Relaxed structures from a DFT study of an N vacancy near the interface of Si3N4 on the polar faces of Al0.25Ga0.75N

They can include metastable forms and reference structures, such as a clean host or a free molecule. Learned potentials proposed many of the starting structures, and made any amorphous part.

A periodic cell (Al20Ga55H21N145Si50, net moment 1 μB), relaxed in r2SCAN:
291
Lattice="11.4786 0 0 -0.4415 11.4701 0 -0.3003 -0.2072 23.7841" pbc="T T T"
H 7.27 10.324 0.012
N 10.196 1.199 0.474
N 0.041 6.63 0.54
N 9.174 4.408 0.677
N 6.989 1.98 0.781
N 3.833 2.714 0.833
N 0.75 3.52 0.838
N 6.09 5.027 0.765
N 2.121 8.899 0.84
N 10.559 9.681 0.819
N 4.307 11.076 0.768
N 1.633 0.416 0.943
N 3.098 5.805 0.941
N 8.301 7.372 0.914
N 5.24 8.042 0.908
N 7.466 10.423 0.998
Ga 8.74 2.498 1.243
Ga 10.137 7.858 1.331
Al 9.246 10.968 1.313
Ga 6.536 0.278 1.424
Ga 3.358 0.891 1.434
Al 0.402 1.678 1.357
Ga 5.688 3.189 1.398
Ga 10.95 4.871 1.4
Ga 7.835 5.573 1.444
Al 4.76 6.269 1.45
Ga 1.789 7.049 1.376
Al 0.835 10.188 1.414
Ga 2.578 4.097 1.457
Ga 6.983 8.633 1.539
Ga 3.897 9.331 1.494
N 9.22 10.939 3.231
N 0.352 1.756 3.273
N 8.785 2.516 3.253
N 10.958 4.847 3.311
N 10.095 7.843 3.291
N 0.853 10.077 3.325
N 6.521 0.207 3.37
N 3.484 0.955 3.382
N 5.656 3.322 3.355
N 2.569 4.059 3.406
N 7.819 5.548 3.367
N 4.816 6.33 3.372
N 1.728 7.114 3.37
N 6.94 8.615 3.448
N 3.887 9.322 3.42
Ga 1.676 0.445 3.925
Ga 10.09 1.242 3.946
Ga 6.992 2.015 3.933
Al 3.032 5.833 3.93
Ga 10.538 9.65 3.933
Ga 3.896 2.755 3.987
Ga 0.796 3.52 3.97
Ga 9.196 4.288 3.955
Al 6.08 5.058 3.974
Ga -0.04 6.611 3.994
Ga 8.324 7.344 3.978
Al 5.208 8.081 4.015
Al 2.127 8.857 4.002
Ga 7.449 10.436 3.972
Ga 4.337 11.145 4.034
N 1.68 0.46 5.899
N 10.087 1.227 5.9
N 6.979 1.961 5.904
N 3.884 2.753 5.929
N 0.761 3.55 5.927
N 9.243 4.303 5.905
N 6.094 5.045 5.859
N 2.982 5.852 5.857
N -0.043 6.563 5.942
N 8.322 7.361 5.913
N 5.178 8.134 5.894
N 2.147 8.854 5.905
N 10.522 9.652 5.884
N 7.414 10.459 5.925
N 4.359 11.132 5.985
Al 6.538 0.216 6.535
Ga 8.753 2.502 6.519
Ga 5.659 3.261 6.535
Ga 2.559 4.056 6.523
Al 10.97 4.814 6.533
Ga 7.862 5.559 6.503
Ga 4.761 6.324 6.519
Al 1.7 7.1 6.512
Ga 10.1 7.873 6.538
Ga 6.965 8.646 6.51
Al 3.877 9.369 6.528
Ga 3.442 0.966 6.564
Ga 0.373 1.742 6.564
Ga 0.812 10.145 6.565
Ga 9.203 10.915 6.556
N 6.524 0.222 8.438
N 10.977 4.815 8.431
N 7.811 5.552 8.436
N 1.691 7.104 8.409
N 3.897 9.336 8.417
N 3.407 1.004 8.525
N 0.404 1.712 8.539
N 8.75 2.505 8.462
N 5.617 3.286 8.493
N 2.601 4.013 8.481
N 4.81 6.32 8.476
N 10.08 7.907 8.472
N 6.926 8.632 8.453
N 0.813 10.192 8.541
N 9.206 10.912 8.511
Ga 9.191 4.318 9.043
Ga 8.298 7.36 9.025
Al 5.199 8.097 9.027
Ga 10.075 1.236 9.12
Ga 6.971 2.004 9.097
Al 3.883 2.76 9.102
Ga 0.826 3.541 9.123
Al 6.09 5.036 9.052
Ga 3.001 5.822 9.09
Ga -0.081 6.626 9.091
Ga 2.129 8.87 9.133
Ga 7.417 10.415 9.091
Ga 4.296 11.139 9.067
Al 1.702 0.456 9.167
Ga 10.528 9.658 9.234
N 6.102 5.004 10.945
N 8.293 7.374 10.922
N 5.17 8.098 10.91
N 3.887 2.771 11.002
N 9.19 4.32 10.962
N 2.94 5.854 11.037
N -0.078 6.688 11.028
N 4.25 11.06 11.008
N 1.674 0.472 11.086
N 10.068 1.307 11.074
N 7.033 1.991 11.068
N 0.812 3.527 11.12
N 2.144 8.834 11.107
N 7.422 10.427 11.05
N 10.506 9.696 11.254
Ga 6.945 8.61 11.537
Ga 6.456 0.177 11.589
Al 0.357 1.746 11.588
Al 8.78 2.595 11.596
Ga 5.655 3.233 11.626
Ga 10.959 4.884 11.586
Ga 7.839 5.613 11.579
Ga 4.762 6.284 11.554
Al 3.901 9.283 11.611
Ga 3.463 0.977 11.707
Al 1.646 7.092 11.661
Ga 2.593 4.068 11.784
Ga 9.136 11.027 11.782
Ga 9.974 7.885 11.86
Ga 0.871 10.145 11.909
H 0.096 0.225 13.125
H 0.205 1.131 13.233
H 3.707 1.129 13.29
N 6.079 0.029 13.421
N 8.939 2.981 13.4
N 6.935 8.318 13.426
N 10.751 5.26 13.452
N 8.07 5.801 13.497
N 4.99 6.118 13.454
N 1.505 7.102 13.57
N 4.073 8.708 13.57
N 5.568 3.152 13.718
N 2.949 4.272 13.659
N 9.001 0.027 13.812
N 1.579 9.783 13.844
H 6.543 3.398 13.93
Si 9.186 4.617 13.944
Si 8.403 7.476 13.862
H 4.296 9.645 13.949
Si 5.489 7.619 14.043
H 0.37 2.846 14.182
Si 4.553 4.657 14.206
Si 0.125 6.441 14.251
Si 2.439 8.354 14.345
Si 5.583 1.358 14.446
H 9.296 11.004 14.363
Si 6.943 11.213 14.48
Si 8.816 1.758 14.577
N 0.549 3.398 15.025
Si 2.17 3.875 15.114
Si 0.898 10.593 15.11
N 7.236 1.409 15.151
N 1.528 0.801 15.357
N 10.676 10.643 15.547
N 9.193 4.336 15.614
N 8.565 7.934 15.599
N 3.38 2.727 15.703
N 4.655 0.454 15.774
N 10.087 1.842 15.765
N 5.733 7.651 15.754
N 6.598 10.188 15.774
N 4.717 4.831 15.938
N -0.323 6.757 15.88
Si 10.614 3.469 16.012
N 2.844 8.032 16.024
Si -0.099 0.819 16.127
Si 3.022 1.167 16.14
H 9.035 5.119 16.234
N 1.959 5.245 16.245
Si 7.092 8.604 16.243
Si 9.842 7.591 16.709
Si 4.544 3.339 16.835
Si 4.418 7.925 16.762
N 1.312 10.029 16.758
Si 5.281 10.863 16.774
H 6.429 2.068 16.916
Si 3.462 5.396 17.046
Si 0.523 5.7 17.057
Si -0.34 10.21 17.162
N 4.273 9.569 17.395
N 11.079 4.188 17.477
Si 2.533 9.159 17.456
N 5.704 2.365 17.578
H 6.824 6.038 17.664
N 2.591 1.355 17.786
N 10.339 8.903 17.78
N -0.132 0.327 17.861
N 9.409 6.444 17.903
N 6.872 0.121 18.023
N 3.495 4.005 18.047
N 4.084 6.692 17.953
N 7.132 8.763 17.972
H 2.037 0.619 18.197
H 8.755 2.124 18.491
N 0.622 6.728 18.456
Si 7.941 5.99 18.62
Si 7.396 10.357 18.715
Si 2.674 2.734 18.791
Si 10.064 3.871 18.915
Si 5.934 1.277 19.003
N 9.638 2.194 18.992
N 8.363 4.43 19.182
Si 10.568 6.505 19.212
N 2.122 8.838 19.19
Si 10.373 0.68 19.279
N 9 10.66 19.348
Si 6.52 8.124 19.544
Si 10.128 9.284 19.483
Si 4.29 6.275 19.676
N 4.991 -0.059 19.802
N 1.299 3.026 19.822
Si 1.618 7.263 19.809
N 10.927 4.973 19.931
N 3.812 2.307 19.98
N 5.435 4.901 20.016
N 2.58 5.858 20.136
N 7.512 6.858 20.075
N 4.914 7.924 20.111
N 6.655 9.75 20.15
N 6.41 2.479 20.225
N 9.91 7.762 20.159
Si 7.116 4.052 20.286
N 2.151 0.316 20.363
N -0.014 9.882 20.441
Si 1.732 10.061 20.43
Si 1.127 4.65 20.473
Si 3.785 0.744 20.645
Si 4.903 3.368 20.61
Si 4.796 9.736 20.644
Si 1.135 1.593 20.909
N 10.996 0.93 20.999
H -0.379 10.692 20.959
Si 8.701 7.366 21.311
N 0.713 7.368 21.424
H 0.172 8.232 21.378
N 3.153 9.874 21.521
Si 7.272 10.088 21.756
N 8.377 0.276 22.003
N 7.353 4.326 22.028
N 0.775 4.827 22.184
N 9.551 6.027 22.212
N 8.214 8.739 22.161
N 5.544 10.148 22.246
H 7.571 0.818 22.336
N 4.081 0.941 22.326
N 4.515 3.646 22.266
Si 9.812 1.253 22.373
N 1.673 2.295 22.395
N 10.111 3.033 22.376
H 5.476 6.141 22.391
Si -0.159 6.241 22.505
Si 8.961 4.403 22.687
Si 5.769 4.751 22.796
Si 4.061 10.825 22.803
Si 3.429 2.411 22.896
Si 0.373 3.346 22.899
H 1.894 8.671 23.602
H 10.207 9.451 23.579
H 7.945 7.321 23.687
H 4.967 7.891 23.671

A periodic cell (Al20Ga55H21N145Si50, net moment 1 μB), relaxed in r2SCAN:
291
Lattice="11.4786 0 0 -0.4415 11.4701 0 -0.3003 -0.2072 23.7841" pbc="T T T"
H 7.253 10.325 0.012
N 10.197 1.199 0.471
N 0.041 6.626 0.538
N 9.173 4.403 0.677
N 6.988 1.977 0.778
N 3.832 2.711 0.836
N 0.751 3.517 0.836
N 6.088 5.022 0.768
N 2.125 8.894 0.828
N 10.56 9.676 0.809
N 4.303 11.078 0.775
N 1.635 0.412 0.934
N 3.102 5.797 0.935
N 8.298 7.364 0.912
N 5.237 8.037 0.899
N 7.462 10.421 0.995
Ga 8.738 2.493 1.241
Al 0.405 1.673 1.349
Ga 10.136 7.852 1.321
Al 9.245 10.963 1.302
Ga 6.533 0.277 1.425
Ga 3.357 0.89 1.436
Ga 5.687 3.183 1.399
Ga 10.95 4.863 1.395
Ga 7.833 5.564 1.441
Al 4.761 6.264 1.447
Ga 1.795 7.043 1.364
Al 0.838 10.183 1.401
Ga 2.579 4.093 1.457
Ga 6.979 8.63 1.526
Ga 3.899 9.328 1.489
N 8.786 2.504 3.249
N 9.222 10.929 3.219
N 0.356 1.744 3.264
N 10.961 4.828 3.303
N 10.098 7.828 3.28
N 0.859 10.067 3.311
N 6.521 0.2 3.369
N 3.487 0.946 3.381
N 5.657 3.31 3.357
N 2.573 4.048 3.404
N 7.819 5.531 3.36
N 4.821 6.321 3.368
N 1.739 7.104 3.357
N 6.937 8.608 3.433
N 3.893 9.314 3.414
Ga 1.68 0.435 3.917
Ga 10.095 1.232 3.935
Ga 6.994 2.004 3.935
Ga 9.198 4.275 3.948
Al 3.04 5.82 3.925
Ga 8.316 7.331 3.95
Ga 10.543 9.64 3.91
Ga 3.898 2.743 3.991
Ga 0.803 3.504 3.965
Al 6.081 5.046 3.972
Ga -0.027 6.591 3.967
Al 5.21 8.072 4.011
Al 2.134 8.847 3.987
Ga 7.449 10.425 3.959
Ga 4.339 11.135 4.036
N 1.688 0.447 5.888
N 10.096 1.214 5.886
N 6.984 1.945 5.906
N 3.889 2.736 5.934
N 0.774 3.524 5.92
N 9.249 4.284 5.899
N 6.096 5.029 5.857
N 2.997 5.833 5.85
N -0.018 6.527 5.909
N 8.305 7.339 5.877
N 5.183 8.122 5.892
N 2.161 8.839 5.889
N 10.529 9.63 5.859
N 7.415 10.443 5.91
N 4.364 11.118 5.99
Ga 10.099 7.826 6.446
Al 6.545 0.199 6.537
Ga 8.761 2.48 6.517
Ga 5.664 3.245 6.537
Ga 2.566 4.041 6.527
Al 10.982 4.782 6.514
Ga 7.865 5.541 6.489
Ga 4.77 6.311 6.52
Al 1.719 7.085 6.487
Ga 6.971 8.635 6.499
Al 3.884 9.356 6.531
Ga 0.825 10.129 6.537
Ga 9.206 10.899 6.526
Ga 3.444 0.95 6.572
Ga 0.381 1.719 6.565
N 10.073 7.794 8.348
N 6.539 0.201 8.443
N 10.993 4.763 8.413
N 7.814 5.527 8.428
N 1.721 7.094 8.382
N 6.942 8.619 8.448
N 3.91 9.321 8.425
N 3.411 0.988 8.538
N 0.415 1.681 8.54
N 8.762 2.477 8.46
N 5.625 3.271 8.497
N 2.608 4.003 8.49
N 4.822 6.311 8.482
N 0.83 10.175 8.507
N 9.215 10.89 8.473
Ga 9.197 4.291 9.02
Ga -0.045 6.579 8.995
Ga 8.303 7.335 8.983
Al 5.219 8.089 9.035
Ga 10.09 1.197 9.128
Ga 6.98 1.987 9.096
Al 3.891 2.748 9.107
Ga 0.84 3.499 9.135
Al 6.098 5.022 9.05
Ga 3.014 5.815 9.098
Ga 2.132 8.862 9.136
Ga 10.528 9.573 9.104
Ga 7.445 10.401 9.103
Ga 4.308 11.126 9.074
Al 1.703 0.427 9.188
N 9.194 4.316 10.948
N 6.136 5.017 10.945
N -0.034 6.676 10.941
N 8.37 7.405 10.916
N 5.221 8.1 10.925
N 3.901 2.779 11.009
N 4.271 11.056 11.018
N 1.69 0.458 11.12
N 10.069 1.292 11.072
N 7.039 1.989 11.068
N 0.813 3.513 11.137
N 2.955 5.868 11.052
N 2.162 8.84 11.114
N 7.461 10.429 11.07
Ga 10.148 8.104 11.323
Ga 10.958 4.891 11.51
Ga 6.476 0.172 11.599
Al 8.787 2.58 11.581
Ga 5.673 3.243 11.631
Ga 7.879 5.638 11.563
Ga 4.787 6.287 11.56
Ga 7.002 8.616 11.566
Al 3.928 9.275 11.619
Ga 3.484 0.979 11.71
Al 0.351 1.716 11.665
Al 1.651 7.106 11.685
Ga 2.599 4.075 11.786
Ga 9.137 11.057 11.894
N 10.548 9.799 12.046
Ga 0.953 10.155 12.015
H 0.234 1.557 13.246
H 3.777 1.162 13.3
N 6.091 0.028 13.431
N 8.932 2.954 13.392
N 10.779 5.229 13.439
N 8.111 5.791 13.48
N 5.039 6.116 13.456
N 7.039 8.283 13.451
N 1.328 7.216 13.559
N 4.088 8.68 13.567
N 5.566 3.163 13.72
N 2.951 4.311 13.661
N 8.996 0.052 13.869
H 6.54 3.4 13.945
H -0.001 4.595 13.872
Si 9.156 4.565 13.929
N 1.69 9.88 13.895
Si 8.479 7.41 13.998
Si 5.535 7.62 14.045
H 4.275 9.617 13.961
Si -0.294 6.871 14.114
Si 4.561 4.672 14.213
H 0.436 2.683 14.279
Si 2.401 8.356 14.347
Si 5.56 1.361 14.439
H 9.303 11.012 14.387
Si 6.936 11.233 14.514
Si 8.811 1.755 14.601
N 0.545 3.425 14.988
Si 2.172 3.919 15.12
N 7.22 1.43 15.165
Si 0.928 10.623 15.151
N 1.515 0.831 15.394
N 9.207 4.338 15.599
N 10.692 10.642 15.555
N 3.369 2.754 15.707
N 8.52 7.933 15.689
N 4.642 0.471 15.782
N 10.091 1.856 15.787
N 5.724 7.662 15.761
N 6.579 10.2 15.795
N 4.71 4.85 15.947
N -0.391 6.82 15.875
Si 10.622 3.474 16.028
N 2.827 8.04 16.026
Si -0.111 0.813 16.145
Si 3.017 1.196 16.155
H 9.046 5.131 16.204
N 1.951 5.27 16.25
Si 7.058 8.621 16.285
Si 4.539 3.358 16.842
Si 9.818 7.617 16.772
Si 4.398 7.932 16.756
N 1.311 10.046 16.791
Si 5.261 10.878 16.788
H 6.414 2.074 16.92
Si 0.503 5.767 17.009
Si 3.446 5.409 17.057
Si -0.344 10.214 17.181
N 4.262 9.575 17.4
N 11.075 4.227 17.469
Si 2.528 9.164 17.474
N 5.695 2.377 17.585
H 6.813 6.055 17.691
N 2.594 1.37 17.801
N 10.319 8.932 17.82
N -0.144 0.332 17.875
N 9.395 6.453 17.943
N 6.859 0.134 18.037
N 4.072 6.707 17.959
N 7.107 8.779 18.004
N 3.492 4.019 18.057
H 2.042 0.631 18.207
N 0.608 6.758 18.447
H 8.747 2.149 18.512
Si 7.927 6.001 18.65
Si 7.379 10.373 18.739
Si 2.67 2.749 18.799
Si 10.063 3.896 18.91
Si 5.921 1.289 19.011
N 9.644 2.217 18.987
N 8.356 4.438 19.195
Si 10.568 6.523 19.229
N 2.116 8.849 19.206
Si 10.362 0.697 19.288
N 8.982 10.682 19.374
Si 10.115 9.308 19.519
Si 6.508 8.136 19.569
Si 4.281 6.285 19.681
N 4.98 -0.052 19.81
N 1.292 3.035 19.825
Si 1.608 7.272 19.806
N 10.929 4.988 19.935
N 3.805 2.318 19.99
N 5.428 4.911 20.024
N 2.568 5.865 20.133
N 7.5 6.87 20.102
N 4.901 7.933 20.127
N 6.401 2.486 20.233
N 9.903 7.778 20.181
N 6.642 9.763 20.172
Si 7.111 4.055 20.296
N 2.145 0.324 20.367
Si 1.724 10.069 20.446
Si 1.124 4.66 20.473
N -0.022 9.894 20.474
Si 4.896 3.379 20.617
Si 3.776 0.753 20.652
Si 4.786 9.745 20.659
Si 1.13 1.602 20.91
N 10.99 0.942 21.003
H -0.378 10.713 20.984
Si 8.695 7.378 21.327
N 0.708 7.371 21.423
H 0.17 8.237 21.386
N 3.143 9.882 21.536
Si 7.264 10.102 21.772
N 8.367 0.291 22.013
N 7.349 4.327 22.035
N 0.774 4.831 22.185
N 9.546 6.032 22.218
N 8.209 8.754 22.176
N 4.076 0.947 22.331
N 4.509 3.653 22.273
N 5.535 10.157 22.261
H 7.564 0.833 22.354
Si 9.807 1.261 22.377
N 1.671 2.301 22.396
N 10.109 3.04 22.377
H 5.476 6.145 22.4
Si -0.163 6.243 22.504
Si 8.958 4.406 22.689
Si 5.765 4.754 22.801
Si 4.052 10.833 22.812
Si 3.424 2.416 22.9
Si 0.372 3.351 22.898
H 1.903 8.667 23.591
H 10.205 9.445 23.569
H 7.94 7.309 23.684
H 4.959 7.883 23.662

A periodic cell (Al20Ga55H21N145Si50, charge -1), relaxed in r2SCAN:
291
Lattice="11.4786 0 0 -0.4415 11.4701 0 -0.3003 -0.2072 23.7841" pbc="T T T"
H 7.23 10.335 0.005
N 10.188 1.198 0.472
N 0.036 6.623 0.546
N 9.17 4.404 0.679
N 6.979 1.983 0.777
N 3.826 2.713 0.824
N 0.745 3.515 0.834
N 6.083 5.029 0.76
N 2.107 8.898 0.831
N 10.546 9.679 0.81
N 4.301 11.073 0.762
N 1.621 0.416 0.937
N 3.088 5.805 0.937
N 8.289 7.371 0.908
N 5.226 8.041 0.896
N 7.45 10.425 0.988
Ga 8.731 2.497 1.234
Ga 10.126 7.854 1.322
Al 9.231 10.968 1.298
Ga 6.522 0.282 1.417
Ga 3.348 0.892 1.419
Al 0.391 1.677 1.352
Ga 5.676 3.192 1.388
Ga 2.57 4.095 1.448
Ga 10.946 4.867 1.397
Ga 7.826 5.571 1.437
Al 4.749 6.268 1.439
Ga 1.779 7.048 1.375
Al 0.821 10.188 1.403
Ga 6.97 8.635 1.527
Ga 3.883 9.331 1.482
N 8.765 2.523 3.244
N 9.2 10.943 3.217
N 0.333 1.761 3.265
N 5.634 3.329 3.345
N 10.942 4.851 3.307
N 10.076 7.846 3.282
N 0.832 10.08 3.314
N 6.498 0.215 3.361
N 3.463 0.961 3.368
N 2.55 4.063 3.397
N 7.8 5.553 3.36
N 4.795 6.336 3.361
N 1.708 7.117 3.366
N 6.918 8.621 3.436
N 3.865 9.326 3.407
Ga 1.657 0.45 3.913
Ga 10.07 1.248 3.932
Ga 6.97 2.024 3.923
Ga 9.178 4.294 3.947
Al 3.012 5.836 3.925
Ga 10.517 9.655 3.921
Ga 3.875 2.76 3.981
Ga 0.779 3.526 3.967
Al 6.058 5.065 3.965
Ga -0.062 6.615 3.991
Ga 8.302 7.35 3.968
Al 5.183 8.086 4.003
Al 2.105 8.86 3.993
Ga 7.426 10.443 3.957
Ga 4.313 11.15 4.023
N 6.062 5.058 5.846
N 2.952 5.859 5.849
N 1.652 0.471 5.884
N 10.058 1.241 5.88
N 6.947 1.976 5.889
N 3.853 2.763 5.92
N 0.734 3.562 5.92
N 9.217 4.315 5.894
N -0.075 6.573 5.939
N 8.291 7.374 5.901
N 5.142 8.143 5.878
N 2.118 8.86 5.894
N 10.493 9.662 5.869
N 7.381 10.475 5.904
N 4.325 11.141 5.97
Al 6.501 0.232 6.518
Ga 8.722 2.514 6.506
Ga 5.626 3.276 6.531
Ga 2.53 4.065 6.528
Al 10.942 4.821 6.535
Ga 7.83 5.568 6.489
Ga 4.729 6.333 6.517
Al 1.67 7.106 6.508
Ga 10.067 7.887 6.534
Ga 6.927 8.663 6.487
Al 3.844 9.38 6.518
Ga 0.784 10.155 6.549
Ga 9.172 10.931 6.534
Ga 3.411 0.977 6.561
Ga 0.343 1.753 6.554
N 6.473 0.246 8.412
N 8.708 2.522 8.44
N 10.943 4.822 8.433
N 7.773 5.566 8.415
N 1.65 7.109 8.402
N 6.873 8.661 8.418
N 3.854 9.351 8.404
N 3.367 1.019 8.518
N 0.366 1.724 8.517
N 5.576 3.309 8.481
N 2.565 4.028 8.483
N 4.769 6.335 8.471
N 10.034 7.933 8.47
N 0.782 10.203 8.516
N 9.165 10.937 8.478
Ga 9.145 4.329 9.035
Ga 8.232 7.385 8.99
Al 5.156 8.115 9.019
Ga 10.036 1.258 9.109
Ga 6.928 2.026 9.083
Al 3.848 2.774 9.111
Ga 0.797 3.538 9.139
Al 6.055 5.056 9.056
Ga 2.962 5.836 9.108
Ga -0.126 6.643 9.086
Ga 2.089 8.874 9.121
Ga 7.371 10.446 9.056
Ga 4.254 11.153 9.069
Al 1.657 0.468 9.16
Ga 10.493 9.706 9.207
N 6.077 5.034 10.943
N 8.189 7.425 10.874
N 5.123 8.119 10.896
N 10.016 1.332 11.045
N 6.984 2.023 11.037
N 3.85 2.78 11.001
N 9.137 4.334 10.952
N -0.159 6.715 11.023
N 7.367 10.481 10.992
N 4.203 11.071 11.01
N 1.61 0.46 11.064
N 0.782 3.519 11.127
N 2.896 5.875 11.057
N 2.1 8.821 11.087
N 10.478 9.788 11.223
Ga 10.914 4.889 11.522
Ga 6.892 8.675 11.523
Ga 6.398 0.236 11.571
Al 0.301 1.727 11.647
Al 8.727 2.602 11.594
Ga 5.617 3.261 11.65
Ga 7.815 5.672 11.59
Ga 4.734 6.311 11.557
Al 3.849 9.288 11.608
Ga 3.392 0.984 11.723
Al 1.569 7.092 11.707
Ga 9.858 8.008 11.738
Ga 2.576 4.08 11.808
Ga 9.06 11.074 11.766
Ga 0.87 10.135 11.866
H 0.206 1.511 13.224
H 3.464 1.057 13.277
N 6.145 0.077 13.43
N 8.879 2.903 13.404
N 8.282 5.891 13.445
N 5.087 6.204 13.445
N 6.7 8.823 13.422
N 10.862 5.055 13.458
N 1.356 7.099 13.591
N 3.941 8.707 13.567
N 5.582 3.212 13.666
N 2.99 4.341 13.677
N 8.884 -0.116 13.769
H 0.049 4.352 13.801
N 1.495 9.783 13.819
H 6.564 3.408 13.894
Si 9.168 4.525 13.93
Si 9.107 7.404 13.931
Si 5.454 7.755 14.036
H 4.083 9.654 13.956
Si 6.853 10.456 14.078
Si 4.622 4.707 14.195
Si -0.188 6.648 14.261
Si 2.324 8.309 14.343
H 9.2 10.91 14.323
H 0.52 2.584 14.356
Si 5.801 1.306 14.583
Si 8.697 1.648 14.615
N 0.618 3.329 15.058
Si 2.234 3.881 15.139
Si 0.906 10.591 15.126
N 1.546 0.786 15.387
N 7.219 1.679 15.365
N 9.261 4.338 15.604
N 8.675 7.974 15.609
N 10.689 10.614 15.564
N 10.089 1.799 15.726
N 3.425 2.717 15.705
N 5.767 7.661 15.734
N 4.7 0.428 15.779
N 6.633 10.173 15.753
N 4.762 4.83 15.939
Si 10.633 3.414 16.022
N -0.259 6.714 16.004
N 2.851 8.027 16.019
Si -0.106 0.788 16.123
Si 3.065 1.157 16.136
H 9.136 5.145 16.197
Si 7.153 8.586 16.237
N 2.005 5.208 16.293
Si 4.442 7.921 16.743
Si 5.344 10.852 16.746
Si 4.601 3.323 16.83
Si 9.906 7.573 16.774
N 1.338 10.015 16.765
H 6.475 2.077 16.908
Si 3.514 5.377 17.058
Si 0.572 5.658 17.099
Si -0.31 10.195 17.18
N 4.307 9.557 17.39
N -0.387 4.141 17.495
Si 2.567 9.149 17.456
N 5.736 2.344 17.601
H 6.841 6.031 17.685
N 2.633 1.342 17.788
N 10.402 8.889 17.837
N -0.116 0.313 17.871
N 6.911 0.09 18.032
N 9.424 6.432 17.951
N 4.124 6.688 17.951
N 7.18 8.739 17.973
N 3.559 3.99 18.06
H 2.047 0.62 18.179
H 8.798 2.087 18.413
N 0.652 6.673 18.524
Si 7.955 5.973 18.643
Si 7.433 10.335 18.718
Si 2.709 2.727 18.782
Si 10.069 3.843 18.919
Si 5.974 1.256 18.992
N 9.63 2.165 18.996
N 8.371 4.409 19.193
N 2.137 8.828 19.201
Si 10.386 0.663 19.282
Si 10.585 6.475 19.251
N 9.028 10.637 19.375
Si 6.542 8.112 19.541
Si 10.166 9.271 19.522
Si 4.317 6.267 19.675
N 5.014 -0.068 19.806
N 1.322 3.018 19.812
Si 1.648 7.25 19.837
N 3.809 2.306 20.007
N 5.461 4.89 20.029
N 10.924 4.933 19.958
N 7.528 6.849 20.095
N 4.937 7.917 20.115
N 6.42 2.457 20.241
N 2.62 5.851 20.161
N 9.94 7.746 20.195
N 6.676 9.735 20.151
Si 7.129 4.027 20.291
N 2.17 0.305 20.363
Si 1.753 10.051 20.438
Si 1.14 4.635 20.47
N 0.011 9.868 20.495
Si 3.804 0.738 20.64
Si 4.918 3.356 20.61
Si 4.819 9.73 20.638
Si 1.154 1.588 20.897
N 11.012 0.931 20.999
H -0.348 10.686 21.002
Si 8.714 7.358 21.324
H 0.21 8.228 21.412
N 0.743 7.358 21.459
N 3.173 9.863 21.526
Si 7.289 10.078 21.756
N 8.39 0.269 21.998
N 7.361 4.313 22.035
N 0.789 4.817 22.188
N 9.56 6.017 22.225
N 8.229 8.733 22.177
N 5.563 10.144 22.248
H 7.577 0.818 22.301
N 4.091 0.933 22.326
N 4.526 3.641 22.268
Si 9.821 1.25 22.363
N 1.679 2.287 22.391
N 10.114 3.027 22.378
H 5.489 6.142 22.388
Si -0.147 6.231 22.511
Si 8.966 4.397 22.689
Si 5.775 4.749 22.787
Si 4.073 10.819 22.795
Si 3.435 2.407 22.884
Si 0.378 3.337 22.893
H 1.878 8.663 23.594
H 10.189 9.443 23.57
H 7.935 7.326 23.681
H 4.953 7.891 23.659
